Relaxed surfaces of BiRbO2 (C2/c)

Miller indices refer to the conventional cell with roughly a = 8.1 Å, b = 8.8 Å, c = 6.0 Å, beta = 124.4°. A slab's termination, or an adsorbate's site, needn't be the most stable one. Unless it was free, the lattice is the bulk crystal's, which may come from another functional.

A (010) slab (6 Bi, 12 O and 6 Rb atoms), relaxed in r2SCAN:
24
Lattice="5.981 0 0 -1.4807 6.7196 0 0 0 26.6948" pbc="T T F"
Rb 4.486 0 7.995
Bi 0.755 3.36 8.225
O 2.674 2.104 8.613
O 4.817 4.615 8.613
O -0.29 2.115 9.532
O 1.799 4.605 9.532
Bi 3.745 3.36 9.878
Rb 1.495 0 10.259
Rb 0.755 3.36 12.176
Bi 4.486 0 12.519
O 2.528 1.225 12.85
O -1.018 5.494 12.85
O 5.518 1.225 13.844
O 1.972 5.494 13.844
Bi 1.495 0 14.176
Rb 3.745 3.36 14.519
Rb 4.486 0 16.436
Bi 0.755 3.36 16.817
O 2.701 2.115 17.163
O 4.79 4.605 17.163
O -0.317 2.104 18.082
O 1.827 4.615 18.082
Bi 3.745 3.36 18.47
Rb 1.495 0 18.7

A (110) slab (6 Bi, 12 O and 6 Rb atoms), relaxed in r2SCAN:
24
Lattice="5.87 0 0 -2.2927 5.5241 0 0 0 30.3055" pbc="T T F"
Rb 1.71 2.343 8.048
O 4.549 2.193 8.581
Bi -1.163 4.37 9.334
O 2.641 4.587 9.331
O 0.887 0.895 10.446
Bi 4.689 1.119 10.352
O -0.954 3.352 11.121
Rb 1.885 3.191 11.837
Rb -0.914 5.286 13.198
O 1.968 5.152 13.884
O 2.384 2.083 14.527
Bi 4.446 1.829 14.635
Bi 2.111 4.099 15.671
O 4.173 3.844 15.779
O 4.589 0.775 16.422
Rb 1.601 0.641 17.107
Rb 4.672 2.737 18.468
O 1.641 2.576 19.184
O -0.2 5.032 19.859
Bi 1.868 4.809 19.954
O 3.916 1.341 20.974
Bi 1.849 1.558 20.972
O 2.008 3.734 21.724
Rb -1.024 3.584 22.258

A (130) slab (8 Bi, 16 O and 8 Rb atoms), relaxed in r2SCAN:
32
Lattice="5.981 0 0 0.7695 10.9407 0 0 0 25.6245" pbc="T T F"
O 2.623 0.957 8.179
Bi 5.29 10.624 8.285
Rb 3.827 3.342 8.572
O 5.525 1.307 9.13
Rb 2.998 7.558 9.13
O 1.224 9.612 9.137
Bi 1.518 0.33 9.805
O 4.238 9.925 9.955
O 4.769 5.666 10.358
Bi 0.774 4.432 10.574
O 2.733 3.435 11.342
O 1.801 6.084 11.326
Rb 5.994 8.305 11.37
Rb 4.48 1.18 11.854
Bi 3.759 5.082 12.084
O 5.73 3.837 12.265
O 1.02 10.413 13.359
Bi 2.991 9.169 13.54
Rb 1.501 2.13 13.77
Rb 0.757 5.945 14.255
O 4.95 8.166 14.298
O 4.018 10.816 14.282
Bi 5.976 9.818 15.05
O 1.981 8.585 15.267
O 2.513 4.325 15.669
Bi 4.463 2.98 15.819
O 0.456 2.003 16.494
O 5.526 4.639 16.488
Rb 3.753 6.692 16.494
Rb 2.924 10.908 17.053
Bi 1.46 3.627 17.339
O 3.358 2.353 17.445
